Relaxed structures from a DFT study of SiFN(CH3)2 adsorbed on Si-terminated MnP-type RhSi(011) (axes b < a < c)

They can include metastable forms and reference structures, such as a clean host or a free molecule. Learned potentials proposed many of the starting structures, and made any amorphous part.

A slab (C2FH6NRh48Si49), relaxed in rev-vdW-DF2 with the first 48 atoms held:
107
Lattice="13.2151 0 0 -5.5688 11.9845 0 0 0 25" pbc="T T F"
Si 12.645 1.027 6
Si 5.431 1.414 6
Si 7.949 4.023 6
Si 0.735 4.41 6
Si 3.253 7.019 6
Si 9.255 7.406 6
Si -1.443 10.016 6
Si 4.559 10.403 6
Rh 10.353 0.718 6.726
Rh 1.421 2.201 6.726
Rh 5.657 3.714 6.726
Rh 9.94 5.197 6.726
Rh 0.961 6.71 6.726
Rh 5.244 8.194 6.726
Rh -3.735 9.707 6.726
Rh 0.548 11.19 6.726
Rh 3.475 0.243 6.992
Rh 7.711 1.756 6.992
Rh -1.221 3.239 6.992
Rh 3.015 4.752 6.992
Rh 7.298 6.235 6.992
Rh -1.681 7.748 6.992
Rh 2.602 9.231 6.992
Rh 6.838 10.744 6.992
Si 3.701 2.543 7.718
Si 9.702 2.93 7.718
Si -0.995 5.539 7.718
Si 5.006 5.926 7.718
Si 7.524 8.535 7.718
Si 0.31 8.922 7.718
Si 2.828 11.531 7.718
Si -4.386 11.918 7.718
Si 0.161 2.173 8.795
Si 6.162 2.559 8.795
Si 8.68 5.169 8.795
Si 1.466 5.556 8.795
Si 3.984 8.165 8.795
Si -3.23 8.552 8.795
Si -0.712 11.161 8.795
Si 5.289 11.548 8.795
Rh 6.848 0.35 9.521
Rh 11.084 1.863 9.521
Rh 2.152 3.346 9.521
Rh 6.388 4.859 9.521
Rh -2.544 6.343 9.521
Rh 1.692 7.856 9.521
Rh 5.975 9.339 9.521
Rh -3.004 10.852 9.521
Rh 4.222 1.399 9.734
Rh 8.437 2.916 9.729
Rh -0.48 4.392 9.745
Rh 3.747 5.912 9.739
Rh 8.048 7.393 9.739
Rh -0.954 8.912 9.735
Rh 3.353 10.386 9.733
Rh 7.584 11.921 9.764
Si 9.104 0.723 10.469
Si 1.93 1.095 10.487
Si 4.434 3.703 10.494
Si 10.426 4.09 10.459
Si -0.272 6.71 10.474
Si 5.759 7.069 10.483
Si 8.246 9.696 10.504
Si 1.055 10.074 10.482
Si 11.672 0.769 11.619
Si 0.959 3.464 11.622
Si 5.609 0.47 11.668
Si 7.03 3.776 11.678
Si 9.446 6.447 11.668
Si 2.324 6.788 11.666
Si 4.755 9.423 11.652
Si -2.397 9.789 11.668
Rh 3.276 0.189 12.256
Rh 7.719 1.565 12.3
Rh -1.316 3.129 12.285
Rh 3.013 4.571 12.291
Rh 7.159 6.148 12.27
Rh -1.685 7.575 12.277
Rh 2.441 9.157 12.266
Rh 6.828 10.56 12.305
Rh 4.133 11.597 12.425
Rh 5.013 2.638 12.516
Rh 9.274 4.115 12.506
Rh 0.319 5.63 12.475
Rh 4.55 7.144 12.505
Rh 8.84 8.631 12.526
Rh -0.171 10.161 12.496
Rh 0.655 1.153 12.719
Si 5.256 4.939 13.047
Si -1.985 5.343 13.03
Si 0.547 7.942 13.028
Si 1.831 11.329 13.05
Si 2.714 2.347 13.079
Si 6.537 8.323 13.064
Si -4.159 10.926 13.101
Si 9.943 1.888 13.196
Si -0.705 2.174 14.303
H 5.555 11.553 14.868
N 10.786 1.666 14.961
H 10.28 3.672 15.481
C 10.705 0.309 15.565
F -0.158 2.95 15.619
H 9.653 0.06 15.771
C 10.229 2.666 15.918
H 9.174 2.42 16.115
H 11.276 0.292 16.508
H 10.8 2.646 16.856

A slab (C2FH6NRh48Si49), relaxed in rev-vdW-DF2 with the first 48 atoms held:
107
Lattice="13.2151 0 0 -5.5688 11.9845 0 0 0 25" pbc="T T F"
Si 12.645 1.027 6
Si 5.431 1.414 6
Si 7.949 4.023 6
Si 0.735 4.41 6
Si 3.253 7.019 6
Si 9.255 7.406 6
Si -1.443 10.016 6
Si 4.559 10.403 6
Rh 10.353 0.718 6.726
Rh 1.421 2.201 6.726
Rh 5.657 3.714 6.726
Rh 9.94 5.197 6.726
Rh 0.961 6.71 6.726
Rh 5.244 8.194 6.726
Rh -3.735 9.707 6.726
Rh 0.548 11.19 6.726
Rh 3.475 0.243 6.992
Rh 7.711 1.756 6.992
Rh -1.221 3.239 6.992
Rh 3.015 4.752 6.992
Rh 7.298 6.235 6.992
Rh -1.681 7.748 6.992
Rh 2.602 9.231 6.992
Rh 6.838 10.744 6.992
Si 3.701 2.543 7.718
Si 9.702 2.93 7.718
Si -0.995 5.539 7.718
Si 5.006 5.926 7.718
Si 7.524 8.535 7.718
Si 0.31 8.922 7.718
Si 2.828 11.531 7.718
Si -4.386 11.918 7.718
Si 0.161 2.173 8.795
Si 6.162 2.559 8.795
Si 8.68 5.169 8.795
Si 1.466 5.556 8.795
Si 3.984 8.165 8.795
Si -3.23 8.552 8.795
Si -0.712 11.161 8.795
Si 5.289 11.548 8.795
Rh 6.848 0.35 9.521
Rh 11.084 1.863 9.521
Rh 2.152 3.346 9.521
Rh 6.388 4.859 9.521
Rh -2.544 6.343 9.521
Rh 1.692 7.856 9.521
Rh 5.975 9.339 9.521
Rh -3.004 10.852 9.521
Rh -0.471 4.389 9.737
Rh 3.744 5.929 9.729
Rh 8.046 7.389 9.722
Rh -0.946 8.916 9.74
Rh 3.348 10.386 9.735
Rh 7.571 11.91 9.736
Rh 4.24 1.424 9.765
Rh 8.434 2.892 9.786
Si 4.414 3.752 10.437
Si 9.129 0.694 10.49
Si 1.933 1.077 10.496
Si 10.456 4.078 10.486
Si -0.262 6.698 10.482
Si 5.75 7.084 10.489
Si 8.248 9.697 10.48
Si 1.07 10.061 10.479
Si 5.633 0.405 11.626
Si 6.999 3.815 11.63
Si 11.698 0.8 11.662
Si 0.941 3.453 11.669
Si 9.448 6.454 11.652
Si 2.339 6.76 11.681
Si 4.742 9.453 11.677
Si -2.387 9.78 11.67
Rh 7.154 6.165 12.222
Rh 3.308 0.138 12.288
Rh -1.368 3.165 12.279
Rh 3.055 4.54 12.277
Rh -1.673 7.569 12.269
Rh 2.456 9.141 12.269
Rh 6.822 10.572 12.262
Rh 0.712 1.163 12.511
Rh 4.974 2.523 12.451
Rh 9.239 4.163 12.506
Rh 0.331 5.622 12.499
Rh 4.555 7.126 12.525
Rh 8.829 8.624 12.495
Rh -0.144 10.135 12.498
Rh 4.104 11.662 12.526
Rh 7.633 1.658 12.613
Si -1.981 5.342 13.04
Si 0.56 7.92 13.04
Si 6.534 8.319 13.047
Si -4.159 10.923 13.047
Si 9.972 1.968 13.078
Si 2.701 2.324 13.088
Si 1.835 11.289 13.094
Si 5.3 4.918 13.181
Si 6.311 2.506 14.323
H 7.954 5.032 14.809
N 5.967 4.281 14.934
H 3.984 3.736 15.511
C 7.117 5.019 15.522
F 6.157 1.737 15.742
H 6.82 6.058 15.732
C 4.842 4.287 15.919
H 4.538 5.329 16.101
H 7.426 4.527 16.458
H 5.164 3.823 16.86

A slab (C2FH6NRh48Si49), relaxed in rev-vdW-DF2 with the first 48 atoms held:
107
Lattice="13.2151 0 0 -5.5688 11.9845 0 0 0 25" pbc="T T F"
Si 12.645 1.027 6
Si 5.431 1.414 6
Si 7.949 4.023 6
Si 0.735 4.41 6
Si 3.253 7.019 6
Si 9.255 7.406 6
Si -1.443 10.016 6
Si 4.559 10.403 6
Rh 10.353 0.718 6.726
Rh 1.421 2.201 6.726
Rh 5.657 3.714 6.726
Rh 9.94 5.197 6.726
Rh 0.961 6.71 6.726
Rh 5.244 8.194 6.726
Rh -3.735 9.707 6.726
Rh 0.548 11.19 6.726
Rh 3.475 0.243 6.992
Rh 7.711 1.756 6.992
Rh -1.221 3.239 6.992
Rh 3.015 4.752 6.992
Rh 7.298 6.235 6.992
Rh -1.681 7.748 6.992
Rh 2.602 9.231 6.992
Rh 6.838 10.744 6.992
Si 3.701 2.543 7.718
Si 9.702 2.93 7.718
Si -0.995 5.539 7.718
Si 5.006 5.926 7.718
Si 7.524 8.535 7.718
Si 0.31 8.922 7.718
Si 2.828 11.531 7.718
Si -4.386 11.918 7.718
Si 0.161 2.173 8.795
Si 6.162 2.559 8.795
Si 8.68 5.169 8.795
Si 1.466 5.556 8.795
Si 3.984 8.165 8.795
Si -3.23 8.552 8.795
Si -0.712 11.161 8.795
Si 5.289 11.548 8.795
Rh 6.848 0.35 9.521
Rh 11.084 1.863 9.521
Rh 2.152 3.346 9.521
Rh 6.388 4.859 9.521
Rh -2.544 6.343 9.521
Rh 1.692 7.856 9.521
Rh 5.975 9.339 9.521
Rh -3.004 10.852 9.521
Rh 4.228 1.395 9.735
Rh 8.441 2.924 9.722
Rh -0.473 4.388 9.735
Rh 3.747 5.914 9.733
Rh 8.047 7.388 9.737
Rh -0.943 8.92 9.745
Rh 3.348 10.372 9.713
Rh 7.569 11.911 9.734
Si 9.128 0.708 10.433
Si 1.931 1.082 10.481
Si 4.428 3.701 10.475
Si 10.463 4.067 10.473
Si -0.265 6.699 10.485
Si 5.757 7.068 10.485
Si 8.248 9.7 10.48
Si 1.07 10.072 10.49
Si 6.998 3.822 11.632
Si 4.735 9.425 11.649
Si 5.649 0.404 11.689
Si 11.669 0.799 11.693
Si 0.907 3.446 11.668
Si 9.446 6.459 11.672
Si 2.311 6.764 11.666
Si -2.384 9.771 11.666
Rh 7.663 1.622 12.205
Rh 2.436 9.117 12.242
Rh 3.321 0.157 12.256
Rh -1.395 3.143 12.279
Rh 3.018 4.555 12.258
Rh 7.147 6.159 12.281
Rh -1.677 7.562 12.27
Rh 6.816 10.57 12.256
Rh 4.082 11.595 12.398
Rh 0.709 1.156 12.501
Rh 5.024 2.625 12.493
Rh 9.226 4.148 12.457
Rh 0.319 5.619 12.497
Rh 4.545 7.143 12.504
Rh 8.831 8.635 12.501
Rh -0.155 10.136 12.493
Si 2.717 2.326 13.033
Si -1.99 5.315 13.044
Si 6.531 8.335 13.042
Si -4.156 10.936 13.032
Si 5.241 4.934 13.05
Si 0.556 7.917 13.071
Si 9.913 1.919 13.155
Si 1.854 11.195 13.325
Si 7.641 1.185 14.473
N 9.415 1.638 15.019
H 4.589 11.635 15.117
H 8.9 3.687 15.282
C 10.181 0.571 15.718
F 6.778 1.85 15.672
H 11.228 0.891 15.83
C 9.452 2.896 15.813
H 10.499 3.215 15.929
H 9.742 0.381 16.709
H 8.993 2.733 16.798
